Relaxed structures from a DFT study of Cu on Si's site in Si (Fd-3m)

They can include metastable forms and reference structures, such as a clean host or a free molecule. Learned potentials proposed many of the starting structures, and made any amorphous part.

A periodic cell (CuSi255, charge -1), relaxed in DD-r2SCAN (8.5% exact exchange):
256
Lattice="-10.8755 10.8755 10.8755 10.8755 -10.8755 10.8755 10.8755 10.8755 -10.8755" pbc="T T T"
Si 12.229 9.516 -6.799
Si 9.505 12.24 -6.8
Si 8.148 8.148 -5.443
Si 10.867 10.877 -5.443
Si 9.52 4.079 -4.076
Si 14.951 4.09 -4.069
Si 6.79 6.783 -4.085
Si 12.233 6.798 -4.084
Si 9.506 9.513 -4.088
Si 6.774 12.24 -4.1
Si 8.125 10.874 -2.75
Si 5.444 2.714 -2.711
Si 10.883 2.731 -2.706
Si 16.307 2.727 -2.711
Si 8.158 5.438 -2.717
Si 13.598 5.46 -2.708
Si 5.432 8.148 -2.727
Si 10.873 8.157 -2.729
Si 5.429 13.606 -2.732
Si 4.081 1.357 -1.353
Si 1.358 4.077 -1.354
Si 6.799 4.079 -1.355
Si 4.075 6.786 -1.368
Si 9.515 6.804 -1.36
Si 6.787 9.513 -1.369
Si 12.225 9.518 -1.372
Si 4.075 12.24 -1.37
Si 9.472 12.235 -1.403
Si 6.792 14.955 -1.362
Si 9.538 1.364 -1.337
Si 14.949 1.367 -1.35
Si 20.381 1.362 -1.35
Si 12.237 4.103 -1.347
Si 10.811 10.871 -0.064
Si 5.446 0.002 0.006
Si 10.89 -0.001 0.015
Si 16.298 0.001 0.015
Si 21.742 -0.002 0.006
Si 2.718 2.716 0.004
Si 8.169 2.731 0.008
Si 13.595 2.736 0.007
Si 0.001 5.439 0.002
Si 5.436 5.436 0.001
Si 10.892 5.481 0.017
Si 2.719 8.152 -0.007
Si 8.146 8.157 -0.002
Si 5.432 10.877 -0.008
Si 2.718 13.599 -0.007
Si 8.149 13.59 -0.007
Si 0.001 16.315 0.001
Si 5.436 16.311 0.002
Si 9.503 9.518 1.35
Si 4.083 -1.359 1.362
Si 14.946 -1.369 1.367
Si 1.353 1.359 1.362
Si 6.807 1.364 1.362
Si 12.241 1.368 1.367
Si 17.663 1.367 1.364
Si 4.077 4.076 1.361
Si 9.528 4.103 1.362
Si 14.949 4.106 1.364
Si 1.36 6.799 1.36
Si 6.791 6.798 1.358
Si 12.248 6.87 1.373
Si -1.354 9.519 1.357
Si 4.076 9.516 1.354
Si 1.361 12.235 1.354
Si 6.791 12.232 1.357
Si -1.355 14.952 1.358
Si 4.076 14.952 1.36
Si 1.359 17.674 1.361
Si 2.718 0 2.719
Si 8.166 0 2.719
Si 13.594 0 2.719
Si 19.022 0 2.719
Si -0.008 2.723 2.718
Si 5.445 2.723 2.72
Si 10.882 2.736 2.72
Si 16.306 2.736 2.718
Si 2.718 5.438 2.719
Si 8.167 5.46 2.723
Si 13.594 5.481 2.719
Si 0.003 8.16 2.72
Si 5.434 8.16 2.719
Si 10.904 8.243 2.748
Si -2.712 10.875 2.719
Si 2.718 10.875 2.719
Si 8.149 10.875 2.719
Si 0.003 13.591 2.719
Si 5.434 13.591 2.719
Si 2.718 16.313 2.719
Si -0.008 19.028 2.72
Si 4.077 -4.077 4.077
Si 6.807 -1.364 4.076
Si 12.241 -1.369 4.072
Si 17.663 -1.367 4.074
Si 4.083 1.359 4.076
Si 9.525 1.367 4.074
Si 14.946 1.368 4.072
Si 1.359 4.076 4.077
Si 6.805 4.09 4.076
Si 12.239 4.106 4.074
Si -1.355 6.798 4.08
Si 4.076 6.799 4.078
Si 9.531 6.837 4.072
Si -4.066 9.518 4.088
Si 1.361 9.516 4.084
Si 6.791 9.519 4.081
Si -1.354 12.232 4.081
Si 4.076 12.235 4.084
Si 9.503 12.233 4.088
Si 1.36 14.952 4.078
Si 6.791 14.952 4.08
Si -1.369 17.661 4.076
Si 5.436 -5.436 5.437
Si 2.718 -2.716 5.434
Si 8.169 -2.731 5.43
Si 13.595 -2.736 5.431
Si 5.446 -0.002 5.433
Si 10.89 0.001 5.423
Si 16.298 -0.001 5.423
Si -2.733 2.731 5.43
Si 2.719 2.716 5.434
Si 8.164 2.727 5.432
Si 13.593 2.736 5.431
Si 0.001 5.436 5.437
Si 5.436 5.439 5.436
Si 10.878 5.466 5.434
Si -2.709 8.157 5.44
Si 2.718 8.152 5.445
Si 8.149 8.161 5.445
Si 0.005 10.877 5.446
Si 5.432 10.873 5.446
Si -2.712 13.59 5.445
Si 2.719 13.599 5.445
Si 8.146 13.594 5.44
Si 0.001 16.311 5.436
Si -5.374 10.871 5.502
Si 10.811 10.88 5.502
Si 6.799 -4.079 6.793
Si 12.237 -4.103 6.785
Si 4.081 -1.357 6.791
Si 9.538 -1.364 6.775
Si 14.949 -1.367 6.788
Si 1.356 1.357 6.791
Si 6.806 1.362 6.788
Si 12.239 1.367 6.788
Si -1.363 4.079 6.793
Si 4.079 4.077 6.792
Si 9.522 4.093 6.791
Si 14.951 4.103 6.785
Si -4.078 6.804 6.798
Si 1.362 6.786 6.806
Si 6.792 6.796 6.8
Si 12.241 6.837 6.782
Si -6.788 9.518 6.81
Si -1.35 9.513 6.807
Si 4.075 9.511 6.808
Si 9.472 9.516 6.841
Si -4.035 12.235 6.841
Si 1.362 12.24 6.808
Si 6.787 12.238 6.807
Si 13.598 -5.46 8.146
Si 5.444 -2.715 8.149
Si 10.883 -2.731 8.144
Si 2.718 0 8.15
Si 8.188 0.001 8.125
Si 13.594 0 8.147
Si -0.007 2.714 8.15
Si 5.44 2.718 8.146
Si 10.88 2.727 8.149
Si 13.59 5.46 8.146
Si 10.873 -8.157 8.167
Si 8.158 -5.438 8.155
Si -2.721 5.438 8.155
Si 2.714 5.415 8.167
Si 8.154 5.438 8.159
Si 0.005 8.148 8.165
Si 5.429 8.145 8.17
Si -5.436 8.157 8.167
Si 10.868 8.161 8.164
Si -8.157 10.875 8.164
Si -2.688 10.874 8.188
Si 2.718 10.875 8.167
Si 8.125 10.877 8.188
Si 6.79 -6.783 9.523
Si 9.52 -4.079 9.514
Si 4.071 -4.039 9.532
Si 6.84 -1.359 9.473
Si 12.237 -1.364 9.505
Si 4.088 1.357 9.503
Si 9.525 1.362 9.507
Si 1.366 4.039 9.532
Si 6.798 4.071 9.515
Si 12.237 4.089 9.508
Si -6.797 6.798 9.522
Si -1.354 6.783 9.523
Si 4.075 6.772 9.529
Si 9.513 6.796 9.521
Si -9.519 9.519 9.522
Si -4.069 9.513 9.526
Si 1.364 9.509 9.526
Si 6.774 9.511 9.538
Si 5.501 0.004 10.811
Si 8.148 -8.148 10.881
Si 5.434 -5.41 10.879
Si 8.163 -2.715 10.869
Si 2.748 -2.632 10.905
Si 10.88 -0.002 10.867
Si 2.689 2.632 10.905
Si 8.167 2.718 10.873
Si 0.003 5.409 10.879
Si 5.42 5.395 10.893
Si -2.711 8.148 10.881
Si 2.717 8.14 10.883
Si 8.143 8.145 10.883
Si -8.157 8.16 10.879
Si 9.507 -6.786 12.238
Si 6.781 -4.039 12.242
Si 4.099 -1.181 12.213
Si 1.337 1.18 12.214
Si 6.809 1.357 12.225
Si -1.344 4.039 12.242
Si 4.064 4.005 12.249
Si -4.07 6.786 12.238
Si 1.363 6.769 12.24
Si 6.784 6.772 12.238
Si -1.351 9.509 12.24
Si 9.505 9.511 12.238
Si 8.146 -5.416 13.591
Si 5.408 -2.632 13.565
Cu 2.718 0 13.594
Si 0.028 2.632 13.565
Si 5.408 2.632 13.624
Si -2.709 5.415 13.591
Si 2.718 5.395 13.595
Si 8.145 5.415 13.598
Si 0.007 8.14 13.594
Si 5.43 8.14 13.595
Si -5.431 8.152 13.594
Si 4.064 -4.005 14.94
Si 1.373 4.005 14.94
Si 6.781 4.039 14.947
Si 4.073 6.769 14.95
Si 6.784 -6.773 14.952
Si 1.337 -1.181 14.976
Si 4.099 1.18 14.976
Si -1.348 6.772 14.952
Si 5.42 -5.395 16.296
Si 2.689 -2.632 16.284
Si 2.748 2.632 16.284
Si 0.017 5.395 16.296
Si 5.434 5.409 16.31
Si 1.349 1.357 17.686
Si 4.071 4.039 17.657
Si -1.361 4.071 17.674

A periodic cell (CuSi255, charge +1), relaxed in r2SCAN:
256
Lattice="-10.8885 10.8885 10.8885 10.8885 -10.8885 10.8885 10.8885 10.8885 -10.8885" pbc="T T T"
Si 9.537 9.532 -9.53
Si 10.894 8.17 -8.168
Si 8.175 10.888 -8.166
Si 9.534 6.816 -6.801
Si 6.814 9.534 -6.8
Si 6.815 14.95 -6.802
Si 10.886 5.445 -5.443
Si 5.445 5.468 -5.443
Si 8.174 8.175 -5.438
Si 13.611 8.163 -5.44
Si 5.459 10.888 -5.429
Si 5.457 16.297 -5.431
Si 4.086 4.117 -4.076
Si 6.811 6.819 -4.077
Si 12.25 6.804 -4.076
Si 4.088 9.534 -4.073
Si 9.54 9.53 -4.07
Si 6.828 12.246 -4.06
Si 4.086 14.95 -4.073
Si 8.164 5.444 -2.724
Si 13.605 5.425 -2.729
Si 2.716 5.464 -2.715
Si 5.45 8.175 -2.714
Si 10.895 8.167 -2.707
Si 2.722 10.888 -2.713
Si 8.201 10.887 -2.687
Si 5.453 13.599 -2.709
Si 2.727 16.313 -2.715
Si 6.801 4.082 -1.367
Si 12.245 4.061 -1.372
Si 17.699 4.069 -1.367
Si 4.087 6.816 -1.354
Si 9.53 6.8 -1.358
Si 14.975 6.772 -1.368
Si 1.358 9.532 -1.351
Si 4.086 12.245 -1.351
Si 1.357 14.961 -1.354
Si 4.082 17.693 -1.368
Si 6.818 9.53 -1.348
Si 2.722 2.725 -0.004
Si 8.152 2.71 -0.009
Si 13.61 2.707 -0.007
Si 5.445 5.445 -0.002
Si 10.875 5.409 -0.013
Si 16.333 5.421 -0.001
Si 13.599 8.115 -0.001
Si 2.72 8.17 0.006
Si 8.181 8.167 0.007
Si -0.007 10.889 0.009
Si 5.45 10.888 0.009
Si 2.723 13.607 0.006
Si 2.721 19.052 -0.004
Si 9.517 -1.354 1.356
Si 14.979 -1.354 1.354
Si 1.365 1.361 1.358
Si 6.795 1.356 1.358
Si 12.242 1.354 1.354
Si 17.703 1.354 1.356
Si -1.354 4.073 1.357
Si 4.083 4.085 1.36
Si 9.516 4.061 1.357
Si 14.973 4.059 1.359
Si 1.359 6.804 1.361
Si 6.812 6.804 1.362
Si 12.239 6.751 1.351
Si 4.086 9.527 1.366
Si 9.552 9.527 1.376
Si 1.357 12.25 1.366
Si 6.813 12.251 1.366
Si 4.084 14.973 1.361
Si 1.361 17.692 1.36
Si 5.437 -2.718 2.724
Si 10.881 -2.707 2.723
Si 16.339 -2.707 2.722
Si 2.722 0 2.722
Si 8.156 0 2.722
Si 13.61 0 2.722
Si 0.006 2.718 2.724
Si 5.437 2.718 2.721
Si 10.881 2.707 2.722
Si 16.339 2.707 2.723
Si -2.715 5.425 2.728
Si 2.722 5.444 2.722
Si 8.159 5.425 2.717
Si 13.61 5.412 2.722
Si 10.888 8.115 2.711
Si -0.005 8.163 2.722
Si 5.448 8.163 2.723
Si 2.722 10.888 2.722
Si 8.179 10.888 2.722
Si -0.005 13.614 2.723
Si 5.448 13.614 2.722
Si 2.722 16.333 2.722
Si -2.715 16.352 2.717
Si 12.332 9.43 4
Si 4.083 -4.085 4.084
Si 9.516 -4.061 4.087
Si 14.973 -4.059 4.085
Si 1.365 -1.361 4.087
Si 6.795 -1.356 4.086
Si 12.242 -1.354 4.091
Si -1.351 1.356 4.086
Si 4.078 1.361 4.087
Si 9.517 1.354 4.088
Si 14.979 1.354 4.091
Si 1.361 4.085 4.084
Si 6.798 4.073 4.087
Si 12.247 4.059 4.085
Si -1.368 6.804 4.082
Si 4.084 6.804 4.083
Si 9.52 6.772 4.087
Si 14.982 6.751 4.094
Si 1.357 9.527 4.079
Si 6.813 9.526 4.078
Si 4.086 12.25 4.079
Si -1.369 12.25 4.078
Si -4.077 15.005 4.087
Si 1.359 14.973 4.083
Si 5.445 -5.445 5.446
Si 2.721 2.725 5.449
Si -0.002 5.445 5.446
Si 5.446 5.443 5.445
Si 10.887 5.421 5.445
Si 13.622 8.115 5.445
Si -2.738 8.167 5.437
Si 2.723 8.17 5.438
Si 8.179 8.164 5.432
Si -0.007 10.888 5.436
Si 5.45 10.889 5.436
Si -2.736 13.613 5.432
Si 2.72 13.606 5.438
Si 10.875 -5.409 5.457
Si 8.152 -2.711 5.453
Si 13.61 -2.707 5.451
Si 0.008 -0.001 5.451
Si 5.435 0.001 5.451
Si 10.873 0.001 5.46
Si -2.709 2.71 5.453
Si 8.157 2.714 5.451
Si 13.611 2.707 5.451
Si 9.53 -6.8 6.802
Si 6.801 -4.082 6.812
Si 12.245 -4.061 6.816
Si 4.077 -1.362 6.813
Si 9.503 -1.358 6.829
Si 1.366 1.362 6.813
Si 6.792 1.358 6.818
Si 12.244 1.354 6.815
Si -1.357 4.082 6.812
Si 4.082 4.084 6.812
Si 9.521 4.069 6.811
Si -4.087 6.8 6.802
Si 1.357 6.816 6.798
Si 6.811 6.807 6.801
Si 12.245 6.772 6.812
Si -1.374 9.53 6.793
Si 4.086 9.532 6.795
Si 9.576 9.522 6.756
Si 1.358 12.244 6.795
Si 6.818 12.247 6.793
Si -4.133 12.255 6.756
Si -1.368 14.97 6.801
Si 4.087 14.961 6.798
Si -2.758 10.887 8.132
Si 8.201 10.89 8.132
Si 8.164 -5.444 8.169
Si 5.431 -2.725 8.18
Si 10.879 -2.711 8.18
Si 2.722 0 8.179
Si 8.131 0.001 8.201
Si 0.012 2.724 8.18
Si 5.437 2.721 8.182
Si 10.882 2.714 8.175
Si -2.72 5.444 8.169
Si 8.168 5.445 8.164
Si 2.727 5.464 8.159
Si -5.452 8.167 8.151
Si -0.007 8.174 8.158
Si 5.453 8.178 8.153
Si 10.901 8.164 8.153
Si 2.722 10.888 8.157
Si -5.457 13.613 8.153
Si -0.01 13.599 8.153
Si 5.45 13.602 8.158
Si 12.25 -6.804 9.521
Si 9.52 -4.082 9.532
Si 9.514 1.358 9.54
Si -4.077 4.082 9.532
Si 1.357 4.116 9.521
Si 6.802 4.088 9.531
Si -1.367 6.819 9.522
Si 4.086 6.827 9.517
Si 9.531 6.807 9.521
Si -4.096 9.53 9.515
Si 1.356 9.534 9.518
Si 6.828 9.531 9.504
Si -1.385 12.246 9.504
Si 4.087 12.243 9.518
Si -6.811 12.251 9.52
Si 1.375 -1.362 9.553
Si 6.755 -1.366 9.577
Si -1.312 1.366 9.577
Si 4.068 1.362 9.553
Si 8.174 -8.175 10.882
Si 10.886 -5.445 10.887
Si 8.153 -2.725 10.901
Si -2.709 2.724 10.901
Si 8.151 2.721 10.896
Si 2.733 2.773 10.888
Si -5.443 5.445 10.887
Si 10.887 5.443 10.887
Si -0.001 5.467 10.888
Si 5.457 5.48 10.876
Si -2.731 8.174 10.882
Si 2.722 8.181 10.882
Si 8.179 8.178 10.879
Si -10.88 10.889 10.882
Si -5.453 10.888 10.882
Si -0.016 10.888 10.873
Si 5.459 10.889 10.873
Si 0.085 0.007 10.974
Si 5.358 -0.007 10.975
Si 6.812 -4.117 12.246
Si -1.368 4.116 12.246
Si 4.093 4.137 12.239
Si -4.091 6.816 12.246
Si 1.359 6.829 12.248
Si 6.815 6.827 12.246
Si -6.81 9.527 12.246
Si 4 -1.459 12.333
Si 9.519 -1.362 12.255
Si 6.78 1.362 12.264
Si 1.444 1.459 12.333
Si 9.52 4.084 12.251
Si 5.445 -2.773 13.622
Cu 2.722 0 13.611
Si 8.153 0 13.611
Si -0.001 2.773 13.622
Si 5.444 2.773 13.599
Si -2.73 5.464 13.616
Si 2.722 5.476 13.611
Si 4 1.459 14.889
Si 6.78 -1.362 14.957
Si -1.336 1.362 14.957
Si -4.077 4.084 14.971
Si 1.35 4.137 14.982
Si 0.085 -0.007 16.247
Si 5.358 0.007 16.247
Si -2.707 2.721 16.326
Si 2.71 2.773 16.333
Si 4.068 -1.362 17.669
Si 1.375 1.362 17.669
Si 2.722 0 19.042
Si 0.007 2.721 19.04
Si 1.366 -1.362 20.408
Si -1.349 1.358 20.403

A periodic cell (CuSi255, net moment 1 μB), relaxed in r2SCAN:
256
Lattice="-10.8885 10.8885 10.8885 10.8885 -10.8885 10.8885 10.8885 10.8885 -10.8885" pbc="T T T"
Si 9.532 9.531 -9.528
Si 10.889 8.166 -8.166
Si 8.17 10.889 -8.166
Si 9.525 6.807 -6.804
Si 6.808 9.532 -6.802
Si 6.809 14.958 -6.802
Si 5.441 5.46 -5.44
Si 8.169 8.172 -5.441
Si 13.61 8.161 -5.444
Si 5.453 10.889 -5.432
Si 5.449 16.309 -5.436
Si 4.083 4.121 -4.059
Si 6.807 6.815 -4.078
Si 12.247 6.8 -4.083
Si 4.087 9.533 -4.073
Si 9.534 9.528 -4.078
Si 6.822 12.247 -4.066
Si 4.085 14.956 -4.072
Si 5.434 2.727 -2.725
Si 8.164 5.445 -2.722
Si 13.606 5.419 -2.74
Si 2.717 5.47 -2.703
Si 5.452 8.175 -2.711
Si 10.892 8.166 -2.717
Si 2.721 10.889 -2.712
Si 8.194 10.89 -2.698
Si 5.452 13.602 -2.711
Si 2.724 16.308 -2.703
Si 4.078 1.363 -1.362
Si 1.359 4.089 -1.36
Si 6.802 4.084 -1.362
Si 12.245 4.067 -1.371
Si 17.696 4.074 -1.365
Si 9.531 6.802 -1.359
Si 14.972 6.768 -1.384
Si 1.355 9.533 -1.351
Si 4.087 12.245 -1.351
Si 4.083 17.689 -1.36
Si 4.086 6.821 -1.346
Si 6.822 9.53 -1.348
Si 1.356 14.956 -1.346
Si 0.005 0.001 -0.002
Si 5.437 0 -0.002
Si 2.722 2.728 0.001
Si 8.157 2.716 -0.004
Si 13.61 2.712 -0.007
Si 10.881 5.421 -0.008
Si 16.33 5.429 -0.003
Si 5.449 5.451 0.003
Si 13.602 8.11 -0.029
Si 2.72 8.176 0.011
Si 8.192 8.175 0.012
Si 5.454 10.889 0.009
Si 2.722 13.602 0.011
Si 2.72 19.05 0.001
Si 9.522 -1.357 1.359
Si 14.974 -1.356 1.355
Si 1.362 1.364 1.361
Si 6.798 1.358 1.361
Si 12.244 1.357 1.355
Si 17.697 1.357 1.359
Si 4.084 4.089 1.362
Si 9.521 4.069 1.359
Si 14.97 4.068 1.359
Si 1.356 6.809 1.364
Si 6.819 6.81 1.363
Si 12.244 6.771 1.351
Si 4.088 9.531 1.368
Si 9.572 9.533 1.375
Si 1.354 12.247 1.368
Si 6.821 12.248 1.366
Si 4.086 14.969 1.364
Si 1.358 17.688 1.362
Si 5.441 -2.723 2.723
Si 10.885 -2.712 2.723
Si 16.334 -2.712 2.722
Si 2.721 0 2.723
Si 8.16 0 2.723
Si 13.609 0 2.723
Si 0 2.723 2.723
Si 5.442 2.723 2.722
Si 10.885 2.713 2.722
Si 16.334 2.713 2.723
Si 2.721 5.449 2.723
Si 8.171 5.439 2.722
Si 13.609 5.424 2.723
Si -0.011 8.168 2.722
Si 5.453 8.168 2.724
Si 10.925 8.152 2.729
Si 2.721 10.889 2.723
Si 8.191 10.889 2.723
Si -0.011 13.609 2.724
Si 5.453 13.609 2.722
Si 2.721 16.329 2.723
Si 9.521 -4.069 4.086
Si 14.97 -4.067 4.086
Si 1.362 -1.363 4.085
Si 6.798 -1.358 4.085
Si 12.244 -1.356 4.09
Si -1.356 1.358 4.085
Si 4.079 1.364 4.085
Si 9.522 1.357 4.086
Si 14.974 1.357 4.09
Si 1.358 4.089 4.083
Si 6.805 4.082 4.085
Si 12.248 4.068 4.086
Si -1.377 6.81 4.082
Si 4.086 6.809 4.082
Si 9.541 6.795 4.083
Si 14.975 6.771 4.094
Si 1.354 9.531 4.078
Si 6.821 9.529 4.079
Si -1.379 12.248 4.079
Si 4.088 12.247 4.078
Si 1.356 14.969 4.082
Si 4.084 17.688 4.083
Si 8.157 -2.715 5.449
Si 0.005 0 5.447
Si 5.437 0.001 5.447
Si -2.716 2.716 5.449
Si 2.72 2.728 5.445
Si 8.161 2.718 5.448
Si 5.448 5.448 5.443
Si 10.889 5.429 5.449
Si -0.007 5.451 5.442
Si -2.751 8.175 5.433
Si 2.722 8.176 5.435
Si 8.185 8.167 5.437
Si -0.013 10.889 5.437
Si 5.454 10.889 5.437
Si -2.743 13.61 5.437
Si 2.72 13.602 5.435
Si -0.006 16.33 5.443
Si 10.881 -5.42 5.453
Si 13.61 -2.712 5.452
Si 10.877 0 5.456
Si 13.609 2.712 5.452
Si 13.616 8.11 5.474
Si 9.531 -6.802 6.804
Si 6.802 -4.083 6.807
Si 12.245 -4.067 6.816
Si 4.078 -1.363 6.808
Si 9.508 -1.358 6.822
Si 1.364 1.363 6.808
Si 6.796 1.361 6.811
Si 12.244 1.357 6.816
Si -1.36 4.084 6.807
Si 4.083 4.088 6.805
Si 9.523 4.074 6.81
Si -4.09 6.802 6.804
Si 1.356 6.821 6.792
Si 6.814 6.809 6.801
Si 12.247 6.768 6.83
Si -1.38 9.53 6.794
Si 4.087 9.533 6.796
Si 9.571 9.528 6.773
Si -4.129 12.249 6.773
Si 1.355 12.245 6.796
Si 6.822 12.247 6.794
Si -1.373 14.968 6.801
Si 4.086 14.956 6.792
Si 2.724 5.469 8.148
Si -2.752 10.89 8.144
Si 8.194 10.888 8.144
Si 8.164 -5.445 8.167
Si 5.434 -2.727 8.171
Si 10.879 -2.713 8.178
Si 2.721 0 8.171
Si 8.136 -0.001 8.19
Si 0.007 2.727 8.171
Si 5.438 2.723 8.171
Si 10.878 2.714 8.177
Si -2.722 5.445 8.167
Si 8.166 5.444 8.167
Si -5.45 8.166 8.163
Si -0.01 8.175 8.157
Si 5.452 8.175 8.156
Si 10.896 8.162 8.163
Si 2.721 10.889 8.157
Si -0.01 13.602 8.156
Si 5.452 13.603 8.157
Si 9.516 -4.079 9.533
Si 1.369 -1.366 9.536
Si 4.073 1.366 9.537
Si 9.508 1.359 9.54
Si -4.074 4.08 9.533
Si 1.359 4.121 9.504
Si 6.799 4.087 9.53
Si -1.366 6.815 9.524
Si 4.085 6.822 9.518
Si 9.528 6.805 9.527
Si -9.525 9.526 9.526
Si -4.092 9.528 9.523
Si 1.355 9.532 9.518
Si 6.822 9.531 9.512
Si -1.38 12.247 9.512
Si 4.087 12.245 9.518
Si 6.759 -1.36 9.561
Si -1.318 1.36 9.561
Si 8.169 -8.171 10.886
Si 10.882 -5.441 10.891
Si 8.145 -2.721 10.897
Si 0.083 0.018 10.948
Si 5.358 -0.017 10.949
Si 10.876 0 10.897
Si -2.703 2.722 10.897
Si 8.138 2.714 10.901
Si 2.728 2.779 10.86
Si -5.441 5.441 10.891
Si 10.881 5.438 10.892
Si 0 5.46 10.885
Si 5.449 5.468 10.881
Si -2.727 8.171 10.886
Si 2.72 8.177 10.882
Si 8.173 8.173 10.885
Si -0.011 10.889 10.878
Si 5.453 10.889 10.878
Si 9.525 -6.807 12.249
Si 4.087 4.118 12.24
Si -4.083 6.807 12.249
Si 1.36 6.821 12.248
Si 6.809 6.82 12.248
Si -6.809 9.525 12.249
Si 6.79 -4.094 12.251
Si 3.958 -1.425 12.286
Si 9.509 -1.359 12.255
Si 1.483 1.425 12.286
Si 6.758 1.356 12.264
Si -1.348 4.094 12.251
Si 9.511 4.079 12.252
Si 8.159 -5.45 13.612
Si 5.405 -2.737 13.605
Cu 2.721 0 13.611
Si 8.139 0 13.611
Si 0.037 2.738 13.605
Si 5.405 2.738 13.618
Si -2.717 5.45 13.612
Si 2.721 5.465 13.611
Si 8.159 5.45 13.61
Si 1.483 -1.425 14.936
Si 3.958 1.425 14.937
Si 6.758 -1.355 14.958
Si -1.316 1.356 14.958
Si -4.07 4.079 14.971
Si 1.355 4.119 14.983
Si 6.79 4.094 14.971
Si 0.084 -0.017 16.274
Si 5.358 0.018 16.274
Si -2.696 2.714 16.322
Si -5.439 5.438 16.331
Si 2.714 2.779 16.363
Si 4.073 -1.366 17.686
Si 1.369 1.366 17.686
Si 2.721 0 19.052
Si 0.003 2.723 19.051
Si -1.355 1.361 20.412
